Orthorhombic AgTlSTe from first principles

This crystal was built from AgInSTe (I212121; itself a constructed crystal) by replacing In by Tl.

The geometry is from r2SCAN (VASP, 450 eV cutoff) under symmetry constraints. Single-point runs followed with the hybrid HSE06 (VASP). Values from PBEsol (VASP) and the machine-learned potential MACE-MPA-0 follow a separate relaxation.

Computing times, on virtual CPUs of a shared Intel Xeon server
Method | k-points | One run
r2SCAN (VASP) | 6×6×6 | not given
r2SCAN (GPAW) | 6×6×6 | 5.9 min on 8 CPUs
PBEsol (VASP) | 6×6×6 | not given
rSCAN (VASP) | 6×6×6 | not given
r2SCAN-L (VASP) | 6×6×6 | not given
HSE06 (VASP) | 3×3×3 | not given
MACE-MPA-0 | n/a | under 1 s on 1 CPU
One run is the wall time to compute the 8-atom cell from scratch, at fixed geometry with those k-points, plus any analysis of its bands, orbitals and charges, which differs between methods.

Spin-orbit coupling is left out of the properties listed below, though the crystal holds Te and Tl. The formation energy's elemental references include the S8 molecule.

Orthorhombic, I212121 (No. 24), with a = 6.117 Å, b = 6.326 Å, c = 12.419 Å
S 4b (1/4, 0.010, 0)
Ag 4c (0, 1/4, 0.5950)
Tl 4c (0, 1/4, 0.1212)
Te 4a (0.715, 0, 1/4)

Tl has 2 S at 2.63 and 2 Te at 2.85 Å; Ag has 2 S at 2.54 and 2 Te at 2.82 Å.

Property | r2SCAN | HSE06 | PBEsol | MACE-MPA-0
Band gap (eV) | 0.00 | 0.25 | 0.00 | n/a
Formation energy (eV/atom) | −0.177 | n/a | −0.085 | −0.142
Volume per atom (Å³) | 30.04 | n/a | 29.10 | 30.88
Bulk modulus (GPa) | n/a | n/a | 46 | 35
Shear modulus (GPa) | n/a | n/a | 12 | 9
Debye temperature from elasticity (K) | n/a | n/a | 148 | 125
Highest TO phonon at Γ (cm⁻¹) | n/a | n/a | 245 | 214

It has no band gap in r2SCAN.

At 0 K, PBEsol finds no imaginary vibration at the zone centre.